Relaxed structures: F-43m InSb(110) on P4/ncc Sr3SiO5(101)

6 cells of InSb(110) on 2 of Sr3SiO5(101), with [001] along [10-1]; the film is strained by −0.3% and −1.9% in the plane and +1.0% along its normal. The learned potential PET-MAD placed the film on the substrate, for up to three pairs of terminations. DFT then relaxed up to 6 Å on each side of the interface, with the rest of the substrate held and the rest of the film rigid, and the same atoms of each slab alone.

The interface (60 In, 140 O, 60 Sb, 28 Si and 84 Sr atoms), relaxed in r2SCAN+rVV10:
372
Lattice="0 12.8065 0 -13.805 0 0 0 0 56" pbc="T T F"
O -13.766 10.204 6.681
O -6.864 10.204 6.681
O -8.892 7.38 6.765
O -1.989 7.38 6.765
O -12.37 1.945 6.873
O -5.467 1.945 6.873
Sr -8.928 10.963 7.165
Sr -2.026 10.963 7.165
Sr -12.565 4.508 7.412
Sr -5.662 4.508 7.412
O -11.413 6.673 7.426
O -4.511 6.673 7.426
O -7.773 0.419 7.458
O -0.871 0.419 7.458
Sr -13.543 8.153 7.534
Sr -6.641 8.153 7.534
Si -10.195 7.797 7.637
Si -3.293 7.797 7.637
O -10.77 9.324 7.647
O -3.867 9.324 7.647
Si -13.731 1.722 7.745
Si -6.829 1.722 7.745
O -7.773 3.084 7.673
O -0.871 3.084 7.673
Sr -12.473 11.625 7.84
Sr -5.57 11.625 7.84
Sr -10.073 1.694 7.882
Sr -3.17 1.694 7.882
Sr -8.968 5.219 8.146
Sr -2.065 5.219 8.146
O -10.372 12.399 8.848
O -3.47 12.399 8.848
O -10.986 3.827 9.092
O -4.084 3.827 9.092
O -13.799 5.536 9.202
O -6.896 5.536 9.202
O -9.69 7.47 9.181
O -2.787 7.47 9.181
O -13.206 1.483 9.292
O -6.304 1.483 9.292
O -8.151 10.284 9.482
O -1.249 10.284 9.482
O -13.074 8.526 10.149
O -6.171 8.526 10.149
Sr -11.655 6.468 10.207
Sr -4.753 6.468 10.207
Sr -8.164 12.787 10.202
Sr -1.262 12.787 10.202
O -9.342 2.217 10.421
O -2.44 2.217 10.421
Sr -10.439 9.832 10.364
Sr -3.536 9.832 10.364
Si -6.97 9.906 10.533
Si -0.067 9.906 10.533
O -12.821 11.162 10.495
O -5.918 11.162 10.495
Si -10.35 3.498 10.579
Si -3.447 3.498 10.579
Sr -6.956 3.432 10.678
Sr -0.054 3.432 10.678
Sr -11.667 0.495 10.941
Sr -4.765 0.495 10.941
O -9.553 4.858 10.982
O -2.651 4.858 10.982
Sr -8.205 7.003 10.981
Sr -1.302 7.003 10.981
O -11.43 3.058 11.726
O -4.527 3.058 11.726
O -10.354 7.875 11.881
O -3.451 7.875 11.881
O -7.627 9.651 12.022
O -0.725 9.651 12.022
O -9.629 12.027 12.044
O -2.726 12.027 12.044
O -6.902 0.997 12.185
O 0 0.997 12.185
O -12.729 5.813 12.34
O -5.826 5.813 12.34
Sr -9.074 1.924 13.111
Sr -2.172 1.924 13.111
O -7.627 3.948 13.116
O -0.725 3.948 13.116
Sr -12.525 8.327 13.111
Sr -5.623 8.327 13.111
Sr -10.354 5.429 13.446
Sr -3.451 5.429 13.446
O -11.43 10.541 13.412
O -4.527 10.541 13.412
Si -6.902 5.366 13.486
Si 0 5.366 13.486
Sr -6.902 11.706 13.527
Sr 0 11.706 13.527
Si -10.354 11.769 13.486
Si -3.451 11.769 13.486
O -7.979 6.595 13.561
O -1.076 6.595 13.561
O -11.079 0.381 13.857
O -4.176 0.381 13.857
Sr -12.525 2.405 13.862
Sr -5.623 2.405 13.862
Sr -9.074 8.808 13.862
Sr -2.172 8.808 13.862
O -9.278 11.322 14.633
O -2.375 11.322 14.633
O -10.354 3.332 14.788
O -3.451 3.332 14.788
O -13.08 5.108 14.929
O -6.178 5.108 14.929
O -11.079 7.484 14.951
O -4.176 7.484 14.951
O -6.902 9.26 15.092
O 0 9.26 15.092
O -7.979 1.27 15.247
O -1.076 1.27 15.247
Sr -8.182 3.784 16.018
Sr -1.28 3.784 16.018
Sr -11.633 10.187 16.018
Sr -4.731 10.187 16.018
O -13.08 12.211 16.023
O -6.178 12.211 16.023
O -9.278 5.997 16.319
O -2.375 5.997 16.319
Si -6.902 0.823 16.394
Si 0 0.823 16.394
Sr -10.354 0.886 16.353
Sr -3.451 0.886 16.353
Si -10.354 7.226 16.394
Sr -6.902 7.163 16.434
Si -3.451 7.226 16.394
Sr 0 7.163 16.434
O -12.729 2.051 16.468
O -5.826 2.051 16.468
Sr -11.633 4.265 16.769
Sr -4.731 4.265 16.769
O -9.629 8.644 16.764
O -2.726 8.644 16.764
Sr -8.182 10.668 16.769
Sr -1.28 10.668 16.769
O -11.43 6.779 17.54
O -4.527 6.779 17.54
O -10.354 11.595 17.695
O -3.451 11.595 17.695
O -7.627 0.565 17.836
O -0.725 0.565 17.836
O -9.629 2.941 17.858
O -2.726 2.941 17.858
O -6.902 4.717 17.999
O 0 4.717 17.999
O -12.729 9.534 18.154
O -5.826 9.534 18.154
Sr -9.074 5.644 18.925
Sr -2.172 5.644 18.925
O -7.627 7.668 18.93
O -0.725 7.668 18.93
Sr -12.525 12.048 18.925
Sr -5.623 12.048 18.925
O -11.43 1.454 19.226
O -4.527 1.454 19.226
Sr -6.902 2.62 19.341
Sr 0 2.62 19.341
Si -10.354 2.683 19.301
Si -3.451 2.683 19.301
Sr -10.354 9.15 19.26
Si -6.902 9.086 19.301
Sr -3.451 9.15 19.26
Si 0 9.086 19.301
O -7.979 10.315 19.375
O -1.076 10.315 19.375
O -11.079 4.101 19.671
O -4.176 4.101 19.671
Sr -12.525 6.125 19.676
Sr -5.623 6.125 19.676
Sr -9.074 12.528 19.676
Sr -2.172 12.528 19.676
O -9.278 2.236 20.447
O -2.375 2.236 20.447
O -10.354 7.052 20.602
O -3.451 7.052 20.602
O -13.08 8.828 20.743
O -6.178 8.828 20.743
O -13.778 0.243 20.829
O -11.079 11.204 20.765
O -4.176 11.204 20.765
O -6.86 0.233 20.898
O -7.994 4.915 21.113
O -1.113 4.934 21.174
Sr -11.608 1.145 21.767
Sr -4.728 1.073 21.815
O -12.96 3.227 21.812
Sr -8.158 7.54 21.768
Sr -1.272 7.546 21.819
O -6.066 3.195 21.914
O -9.267 9.741 22.099
O -2.388 9.695 22.1
Sr -10.396 4.635 22.219
Sr -3.5 4.609 22.166
Si -10.307 10.993 22.191
Si -3.386 10.97 22.177
Si -13.774 4.559 22.28
Si -6.878 4.582 22.254
O -5.9 5.895 22.286
Sr -13.8 10.91 22.269
Sr -6.879 10.883 22.26
O -12.812 5.885 22.361
O -2.594 12.386 22.398
O -9.615 12.453 22.395
Sr -1.15 1.63 22.537
Sr -8.172 1.602 22.557
Sr -11.581 8.067 22.581
Sr -4.641 8.104 22.571
O -4.395 10.656 23.419
O -9.527 6.749 23.512
O -11.263 10.617 23.479
O -3.437 2.427 23.635
O -2.533 6.47 23.562
O -12.746 0.497 23.738
O -10.361 2.364 23.678
O -7.512 4.304 23.741
O -0.533 4.185 23.787
O -6.87 8.632 23.824
O -0.062 8.626 23.838
O -5.799 0.391 24.083
O -7.925 11.555 24.414
O -0.696 11.447 24.627
Sr -5.584 2.901 24.663
Sr -9.026 9.325 24.746
Sr -3.238 0.104 24.774
O -11.002 4.944 24.754
O -4.453 5.105 24.795
Sr -10.307 0.035 24.866
Sr -12.404 2.924 24.921
Si -3.409 6.366 24.94
Sr -13.733 6.484 24.869
Sr -6.63 6.534 24.93
Si -13.702 0.007 24.981
Si -10.236 6.376 24.953
O -4.173 7.802 25.049
Sr -2.152 9.535 25.05
O -0.948 1.257 25.076
O -7.971 1.353 25.077
O -11.305 7.595 25.113
Si -7.073 12.795 25.064
Sr -2.237 3.523 25.525
Sr -9.058 3.56 25.494
Sr -12.497 9.846 25.629
Sr -5.497 10.171 25.66
O -8.958 6.182 25.993
O -2.376 5.992 26.153
O -12.608 12.472 26.164
O -3.442 11.285 26.44
O -6.654 12.229 26.524
O -10.305 9.813 26.735
Sb -5.146 2.048 27.906
In -12.617 6.052 27.86
Sb -10.112 1.772 27.985
Sb -5.704 7.98 28.032
Sb -0.747 8.373 27.972
Sb -1.1 1.841 28.119
In -3.253 12.596 28.114
In -7.486 0.506 28.217
In -3.059 6.844 28.166
Sb -10.564 8.461 28.181
In -12.542 0.399 28.268
In -8.29 6.825 28.298
In -10.171 3.289 30.398
In -5.412 3.407 30.387
Sb -7.87 4.908 30.365
Sb -3.14 5.06 30.385
In -5.612 9.601 30.353
In -0.896 9.723 30.408
Sb -12.46 11.413 30.429
Sb -7.731 11.459 30.361
In -0.917 3.339 30.46
Sb -12.41 4.973 30.47
In -10.082 9.93 30.522
Sb -3.288 11.205 30.508
In -12.429 0.157 32.755
In -7.827 0.157 32.755
In -3.226 0.157 32.755
Sb -10.128 1.772 32.755
Sb -5.527 1.772 32.755
Sb -0.925 1.772 32.755
In -12.429 6.56 32.755
In -7.827 6.56 32.755
In -3.226 6.56 32.755
Sb -10.128 8.176 32.755
Sb -5.527 8.176 32.755
Sb -0.925 8.176 32.755
In -10.128 3.358 35.087
In -5.527 3.358 35.087
In -0.925 3.358 35.087
Sb -12.429 4.974 35.087
Sb -7.827 4.974 35.087
Sb -3.226 4.974 35.087
In -10.128 9.762 35.087
In -5.527 9.762 35.087
In -0.925 9.762 35.087
Sb -12.429 11.377 35.087
Sb -7.827 11.377 35.087
Sb -3.226 11.377 35.087
In -12.429 0.157 37.419
In -7.827 0.157 37.419
In -3.226 0.157 37.419
Sb -10.128 1.772 37.419
Sb -5.527 1.772 37.419
Sb -0.925 1.772 37.419
In -12.429 6.56 37.419
In -7.827 6.56 37.419
In -3.226 6.56 37.419
Sb -10.128 8.176 37.419
Sb -5.527 8.176 37.419
Sb -0.925 8.176 37.419
In -10.128 3.358 39.75
In -5.527 3.358 39.75
In -0.925 3.358 39.75
Sb -12.429 4.974 39.75
Sb -7.827 4.974 39.75
Sb -3.226 4.974 39.75
In -10.128 9.762 39.75
In -5.527 9.762 39.75
In -0.925 9.762 39.75
Sb -12.429 11.377 39.75
Sb -7.827 11.377 39.75
Sb -3.226 11.377 39.75
In -12.429 0.157 42.082
In -7.827 0.157 42.082
In -3.226 0.157 42.082
Sb -10.128 1.772 42.082
Sb -5.527 1.772 42.082
Sb -0.925 1.772 42.082
In -12.429 6.56 42.082
In -7.827 6.56 42.082
In -3.226 6.56 42.082
Sb -10.128 8.176 42.082
Sb -5.527 8.176 42.082
Sb -0.925 8.176 42.082
In -10.128 3.358 44.414
In -5.527 3.358 44.414
In -0.925 3.358 44.414
Sb -12.429 4.974 44.414
Sb -7.827 4.974 44.414
Sb -3.226 4.974 44.414
In -10.128 9.762 44.414
In -5.527 9.762 44.414
In -0.925 9.762 44.414
Sb -12.429 11.377 44.414
Sb -7.827 11.377 44.414
Sb -3.226 11.377 44.414
Sb -10.123 1.724 46.706
Sb -5.521 1.724 46.706
Sb -0.919 1.724 46.706
Sb -10.123 8.127 46.706
Sb -5.521 8.127 46.706
Sb -0.919 8.127 46.706
In -12.423 0.096 46.811
In -7.821 0.096 46.811
In -3.22 0.096 46.811
In -12.423 6.499 46.811
In -7.821 6.499 46.811
In -3.22 6.499 46.811
In -10.133 3.829 48.531
In -5.532 3.829 48.531
In -0.93 3.829 48.531
In -10.133 10.232 48.531
In -5.532 10.232 48.531
In -0.93 10.232 48.531
Sb -12.431 5.193 49.347
Sb -7.829 5.193 49.347
Sb -3.228 5.193 49.347
Sb -12.431 11.597 49.347
Sb -7.829 11.597 49.347
Sb -3.228 11.597 49.347

The strained slab of F-43m InSb(110) alone (60 In and 60 Sb atoms), relaxed in r2SCAN+rVV10:
120
Lattice="0 12.8065 0 -13.805 0 0 0 0 34.56" pbc="T T F"
Sb -10.099 2.071 6.5
Sb -5.498 2.071 6.5
Sb -0.895 2.07 6.502
Sb -10.099 8.474 6.5
Sb -5.498 8.474 6.5
Sb -0.896 8.473 6.501
In -12.399 0.699 7.33
In -7.799 0.699 7.33
In -3.198 0.699 7.33
In -12.4 7.102 7.33
In -7.799 7.102 7.329
In -3.197 7.102 7.33
In -10.096 3.357 9.039
In -5.494 3.357 9.039
In -0.892 3.357 9.039
In -10.096 9.76 9.039
In -5.494 9.76 9.039
In -0.893 9.761 9.039
Sb -12.397 4.994 9.16
Sb -7.795 4.994 9.16
Sb -3.193 4.994 9.16
Sb -12.397 11.397 9.16
Sb -7.795 11.397 9.16
Sb -3.194 11.397 9.16
In -12.399 0.231 11.451
In -7.797 0.231 11.451
In -3.196 0.231 11.451
Sb -10.098 1.847 11.451
Sb -5.496 1.847 11.451
Sb -0.895 1.847 11.451
In -12.399 6.634 11.451
In -7.797 6.634 11.451
In -3.196 6.634 11.451
Sb -10.098 8.25 11.451
Sb -5.496 8.25 11.451
Sb -0.895 8.25 11.451
In -10.098 3.433 13.783
In -5.496 3.433 13.783
In -0.895 3.433 13.783
Sb -12.399 5.048 13.783
Sb -7.797 5.048 13.783
Sb -3.195 5.048 13.783
In -10.098 9.836 13.783
In -5.496 9.836 13.783
In -0.895 9.836 13.783
Sb -12.399 11.451 13.783
Sb -7.797 11.451 13.783
Sb -3.195 11.451 13.783
In -12.399 0.231 16.114
In -7.797 0.231 16.114
In -3.196 0.231 16.114
Sb -10.098 1.847 16.115
Sb -5.496 1.847 16.115
Sb -0.895 1.847 16.115
In -12.399 6.634 16.114
In -7.797 6.634 16.114
In -3.196 6.634 16.114
Sb -10.098 8.25 16.115
Sb -5.496 8.25 16.115
Sb -0.895 8.25 16.115
In -10.098 3.433 18.446
In -5.496 3.433 18.446
In -0.895 3.433 18.446
Sb -12.399 5.048 18.446
Sb -7.797 5.048 18.446
Sb -3.195 5.048 18.446
In -10.098 9.836 18.446
In -5.496 9.836 18.446
In -0.895 9.836 18.446
Sb -12.399 11.451 18.446
Sb -7.797 11.451 18.446
Sb -3.195 11.451 18.446
In -12.399 0.231 20.778
In -7.797 0.231 20.778
In -3.196 0.231 20.778
Sb -10.098 1.847 20.778
Sb -5.496 1.847 20.778
Sb -0.895 1.847 20.778
In -12.399 6.634 20.778
In -7.797 6.634 20.778
In -3.196 6.634 20.778
Sb -10.098 8.25 20.778
Sb -5.496 8.25 20.778
Sb -0.895 8.25 20.778
In -10.098 3.433 23.11
In -5.496 3.433 23.11
In -0.895 3.433 23.11
Sb -12.399 5.048 23.11
Sb -7.797 5.048 23.11
Sb -3.195 5.048 23.11
In -10.098 9.836 23.11
In -5.496 9.836 23.11
In -0.895 9.836 23.11
Sb -12.399 11.451 23.11
Sb -7.797 11.451 23.11
Sb -3.195 11.451 23.11
Sb -10.092 1.798 25.402
Sb -5.49 1.798 25.402
Sb -0.889 1.798 25.402
Sb -10.092 8.201 25.402
Sb -5.49 8.201 25.402
Sb -0.889 8.201 25.402
In -12.393 0.17 25.507
In -7.791 0.17 25.507
In -3.189 0.17 25.507
In -12.393 6.573 25.507
In -7.791 6.573 25.507
In -3.189 6.573 25.507
In -10.103 3.903 27.227
In -5.501 3.903 27.227
In -0.9 3.903 27.227
In -10.103 10.307 27.227
In -5.501 10.307 27.227
In -0.9 10.307 27.227
Sb -12.401 5.268 28.043
Sb -7.799 5.268 28.043
Sb -3.198 5.268 28.043
Sb -12.401 11.671 28.043
Sb -7.799 11.671 28.043
Sb -3.198 11.671 28.043

The interface (60 In, 140 O, 60 Sb, 28 Si and 84 Sr atoms), relaxed in r2SCAN+rVV10:
372
Lattice="0 12.8065 0 -13.805 0 0 0 0 56" pbc="T T F"
O -10.271 3.871 6.536
O -3.369 3.871 6.536
O -9.015 8.494 6.777
O -2.112 8.494 6.777
O -12.316 1.2 6.908
O -5.414 1.2 6.908
Sr -12.343 4.569 7.062
Sr -5.441 4.569 7.062
O -11.396 6.963 7.367
O -4.494 6.963 7.367
Sr -9.12 11.008 7.409
Sr -2.217 11.008 7.409
O -7.866 0.323 7.528
O -0.964 0.323 7.528
Sr -10.045 1.854 7.606
Sr -3.142 1.854 7.606
Si -10.323 8.158 7.699
Si -3.42 8.158 7.699
Si -13.64 1.524 7.771
Si -6.737 1.524 7.771
O -7.381 3.02 7.753
O -0.479 3.02 7.753
Sr -9.067 5.146 7.943
Sr -2.164 5.146 7.943
O -11.189 9.567 7.906
O -4.287 9.567 7.906
Sr -13.697 8.036 7.967
Sr -6.794 8.036 7.967
Sr -12.426 11.719 8.176
Sr -5.524 11.719 8.176
O -6.938 5.875 9.009
O -0.036 5.875 9.009
O -10.351 12.253 9.013
O -3.448 12.253 9.013
O -9.649 7.676 9.132
O -2.747 7.676 9.132
O -13.176 1.247 9.342
O -6.273 1.247 9.342
O -11.265 3.96 9.261
O -4.362 3.96 9.261
O -7.82 10.261 9.328
O -0.918 10.261 9.328
Sr -8.212 0.062 10.247
Sr -1.309 0.062 10.247
Sr -11.6 6.45 10.194
Sr -4.698 6.45 10.194
O -9.366 2.294 10.326
O -2.464 2.294 10.326
O -12.978 8.516 10.332
O -6.075 8.516 10.332
Sr -13.766 3.459 10.461
Sr -6.864 3.459 10.461
Si -10.399 3.544 10.579
Si -3.497 3.544 10.579
Si -13.761 9.915 10.624
Sr -10.399 9.89 10.56
Si -6.859 9.915 10.624
Sr -3.496 9.89 10.56
O -12.739 11.172 10.709
O -5.837 11.172 10.709
Sr -11.634 0.564 11.039
Sr -4.731 0.564 11.039
O -9.562 4.891 10.981
O -2.66 4.891 10.981
Sr -8.224 6.952 10.986
Sr -1.321 6.952 10.986
O -11.43 3.058 11.751
O -4.527 3.058 11.751
O -10.354 7.875 11.906
O -3.451 7.875 11.906
O -7.627 9.651 12.047
O -0.725 9.651 12.047
O -9.629 12.027 12.069
O -2.726 12.027 12.069
O -6.902 0.997 12.21
O 0 0.997 12.21
O -12.729 5.813 12.365
O -5.826 5.813 12.365
Sr -9.074 1.924 13.136
Sr -2.172 1.924 13.136
O -7.627 3.948 13.141
O -0.725 3.948 13.141
Sr -12.525 8.327 13.136
Sr -5.623 8.327 13.136
O -11.43 10.541 13.437
O -4.527 10.541 13.437
Sr -10.354 5.429 13.471
Si -6.902 5.366 13.511
Sr -3.451 5.429 13.471
Si 0 5.366 13.511
Si -10.354 11.769 13.511
Si -3.451 11.769 13.511
O -7.979 6.595 13.586
O -1.076 6.595 13.586
Sr -6.902 11.706 13.552
Sr 0 11.706 13.552
O -11.079 0.381 13.882
O -4.176 0.381 13.882
Sr -12.525 2.405 13.887
Sr -5.623 2.405 13.887
Sr -9.074 8.808 13.887
Sr -2.172 8.808 13.887
O -9.278 11.322 14.658
O -2.375 11.322 14.658
O -10.354 3.332 14.813
O -3.451 3.332 14.813
O -13.08 5.108 14.954
O -6.178 5.108 14.954
O -11.079 7.484 14.976
O -4.176 7.484 14.976
O -6.902 9.26 15.117
O 0 9.26 15.117
O -7.979 1.27 15.272
O -1.076 1.27 15.272
Sr -8.182 3.784 16.043
Sr -1.28 3.784 16.043
Sr -11.633 10.187 16.043
Sr -4.731 10.187 16.043
O -13.08 12.211 16.048
O -6.178 12.211 16.048
O -9.278 5.997 16.344
O -2.375 5.997 16.344
Si -6.902 0.823 16.418
Si 0 0.823 16.418
Sr -10.354 0.886 16.378
Sr -3.451 0.886 16.378
Si -10.354 7.226 16.418
Si -3.451 7.226 16.418
O -12.729 2.051 16.493
O -5.826 2.051 16.493
Sr -6.902 7.163 16.459
Sr 0 7.163 16.459
Sr -11.633 4.265 16.794
Sr -4.731 4.265 16.794
O -9.629 8.644 16.789
O -2.726 8.644 16.789
Sr -8.182 10.668 16.794
Sr -1.28 10.668 16.794
O -11.43 6.779 17.565
O -4.527 6.779 17.565
O -10.354 11.595 17.72
O -3.451 11.595 17.72
O -7.627 0.565 17.861
O -0.725 0.565 17.861
O -9.629 2.941 17.883
O -2.726 2.941 17.883
O -6.902 4.717 18.024
O 0 4.717 18.024
O -12.729 9.534 18.179
O -5.826 9.534 18.179
Sr -9.074 5.644 18.95
Sr -2.172 5.644 18.95
Sr -12.525 12.048 18.95
Sr -5.623 12.048 18.95
O -7.627 7.668 18.955
O -0.725 7.668 18.955
O -11.43 1.454 19.251
O -4.527 1.454 19.251
Si -10.354 2.683 19.325
Si -3.451 2.683 19.325
Sr -10.354 9.15 19.285
Si -6.902 9.086 19.325
Sr -3.451 9.15 19.285
Si 0 9.086 19.325
Sr -6.902 2.62 19.366
Sr 0 2.62 19.366
O -7.979 10.315 19.4
O -1.076 10.315 19.4
O -11.079 4.101 19.696
O -4.176 4.101 19.696
Sr -12.525 6.125 19.701
Sr -5.623 6.125 19.701
Sr -9.074 12.528 19.701
Sr -2.172 12.528 19.701
O -9.278 2.236 20.472
O -2.375 2.236 20.472
O -10.354 7.052 20.627
O -3.451 7.052 20.627
O -13.798 0.214 20.838
O -13.08 8.828 20.768
O -6.178 8.828 20.768
O -11.079 11.204 20.79
O -4.176 11.204 20.79
O -6.879 0.215 20.862
O -1.063 4.914 21.03
O -7.917 4.98 20.989
Sr -11.603 1.068 21.778
Sr -4.719 1.108 21.821
O -6.035 3.182 21.777
Sr -8.169 7.481 21.803
Sr -1.271 7.511 21.82
O -12.948 3.178 21.885
O -9.278 9.665 22.073
Sr -10.356 4.526 22.242
Si -6.879 4.518 22.157
Si -0.011 4.526 22.208
O -2.422 9.667 22.17
Si -10.287 10.938 22.192
Sr -6.92 10.943 22.226
Si -3.416 10.948 22.227
Sr -3.432 4.546 22.296
O -12.853 5.844 22.343
Sr -0.034 10.963 22.275
O -5.903 5.821 22.38
O -9.509 12.345 22.452
O -2.609 12.338 22.502
Sr -8.093 1.595 22.593
Sr -1.204 1.556 22.601
Sr -11.648 7.986 22.577
Sr -4.657 8.025 22.573
O -7.705 4.127 23.497
O -11.225 10.546 23.485
O -4.42 10.63 23.497
O -0.793 4.172 23.601
O -12.858 0.347 23.665
O -10.361 2.257 23.661
O -3.46 2.254 23.743
O -2.593 6.738 23.65
O -5.975 0.466 23.8
O -6.965 8.574 23.79
O -9.408 6.727 23.865
O -0.082 8.515 23.865
O -11.248 4.983 24.645
Sr -9.07 9.221 24.634
O -7.746 11.407 24.626
Sr -12.528 2.83 24.703
O -0.653 11.32 24.743
O -4.189 4.969 24.775
Sr -10.214 0.045 24.884
Sr -3.477 0.069 24.887
Sr -6.681 6.316 24.859
Sr -2.078 9.247 24.917
Sr -5.639 2.962 24.972
Sr -13.717 6.219 25.008
Si -3.415 6.374 25.031
Si -13.674 12.729 25.045
Si -6.943 12.782 25.042
Si -10.466 6.351 25.09
O -11.462 7.637 25.129
O -7.982 1.219 25.214
O -0.908 1.179 25.18
O -4.45 7.638 25.165
Sr -9.061 3.586 25.439
Sr -12.525 9.784 25.446
Sr -5.764 9.831 25.44
Sr -2.124 3.343 25.596
O -12.436 12.519 26.122
O -6.979 4.502 26.222
O -2.272 6.245 26.204
O -5.921 12.436 26.264
O -13.724 3.991 26.362
O -9.708 6.077 26.493
Sb -9.175 10.297 27.85
In -2.335 12.184 27.952
Sb -4.298 3.393 28.15
Sb -0.382 9.954 28.173
Sb -13.536 4.493 28.274
In -6.902 4.518 28.301
Sb -4.276 10.018 28.273
In -11.853 11.567 28.297
In -6.589 11.635 28.292
In -10.707 5.456 28.371
In -2.429 5.531 28.355
Sb -9.338 3.059 28.472
Sb -6.932 6.765 30.316
In -13.749 2.368 30.38
In -9.03 8.751 30.352
Sb -11.608 0.494 30.52
Sb -6.711 0.537 30.535
Sb -2.071 0.513 30.546
In -13.748 8.581 30.528
In -4.34 2.099 30.624
Sb -11.324 7.105 30.566
In -4.725 8.524 30.561
Sb -2.32 7.077 30.66
In -9.173 1.819 30.881
Sb -13.711 3.746 32.863
Sb -9.109 3.746 32.863
Sb -4.508 3.746 32.863
In -11.41 5.362 32.862
In -6.808 5.362 32.862
In -2.207 5.362 32.862
Sb -13.711 10.149 32.863
Sb -9.109 10.149 32.863
Sb -4.508 10.149 32.863
In -11.41 11.765 32.862
In -6.808 11.765 32.862
In -2.207 11.765 32.862
Sb -11.41 0.545 35.194
Sb -6.808 0.545 35.194
Sb -2.207 0.545 35.194
In -13.711 2.16 35.194
In -9.109 2.16 35.194
In -4.508 2.16 35.194
Sb -11.41 6.948 35.194
Sb -6.808 6.948 35.194
Sb -2.207 6.948 35.194
In -13.711 8.563 35.194
In -9.109 8.563 35.194
In -4.508 8.563 35.194
Sb -13.711 3.746 37.526
Sb -9.109 3.746 37.526
Sb -4.508 3.746 37.526
In -11.41 5.362 37.526
In -6.808 5.362 37.526
In -2.207 5.362 37.526
Sb -13.711 10.149 37.526
Sb -9.109 10.149 37.526
Sb -4.508 10.149 37.526
In -11.41 11.765 37.526
In -6.808 11.765 37.526
In -2.207 11.765 37.526
Sb -11.41 0.545 39.858
Sb -6.808 0.545 39.858
Sb -2.207 0.545 39.858
In -13.711 2.16 39.858
In -9.109 2.16 39.858
In -4.508 2.16 39.858
Sb -11.41 6.948 39.858
Sb -6.808 6.948 39.858
Sb -2.207 6.948 39.858
In -13.711 8.563 39.858
In -9.109 8.563 39.858
In -4.508 8.563 39.858
Sb -13.711 3.746 42.19
Sb -9.109 3.746 42.19
Sb -4.508 3.746 42.19
In -11.41 5.362 42.19
In -6.808 5.362 42.19
In -2.207 5.362 42.19
Sb -13.711 10.149 42.19
Sb -9.109 10.149 42.19
Sb -4.508 10.149 42.19
In -11.41 11.765 42.19
In -6.808 11.765 42.19
In -2.207 11.765 42.19
Sb -11.41 0.545 44.522
Sb -6.808 0.545 44.522
Sb -2.207 0.545 44.522
In -13.711 2.16 44.522
In -9.109 2.16 44.522
In -4.508 2.16 44.522
Sb -11.41 6.948 44.522
Sb -6.808 6.948 44.522
Sb -2.207 6.948 44.522
In -13.711 8.563 44.522
In -9.109 8.563 44.522
In -4.508 8.563 44.522
Sb -13.705 3.795 46.814
Sb -9.103 3.795 46.814
Sb -4.502 3.795 46.814
Sb -13.705 10.198 46.814
Sb -9.103 10.198 46.814
Sb -4.502 10.198 46.814
In -11.404 5.423 46.918
In -6.802 5.423 46.918
In -2.201 5.423 46.918
In -11.404 11.826 46.918
In -6.802 11.826 46.918
In -2.201 11.826 46.918
In -13.716 1.689 48.639
In -9.114 1.689 48.639
In -4.513 1.689 48.639
In -13.716 8.093 48.639
In -9.114 8.093 48.639
In -4.513 8.093 48.639
Sb -11.412 0.325 49.455
Sb -6.811 0.325 49.455
Sb -2.209 0.325 49.455
Sb -11.412 6.728 49.455
Sb -6.811 6.728 49.455
Sb -2.209 6.728 49.455
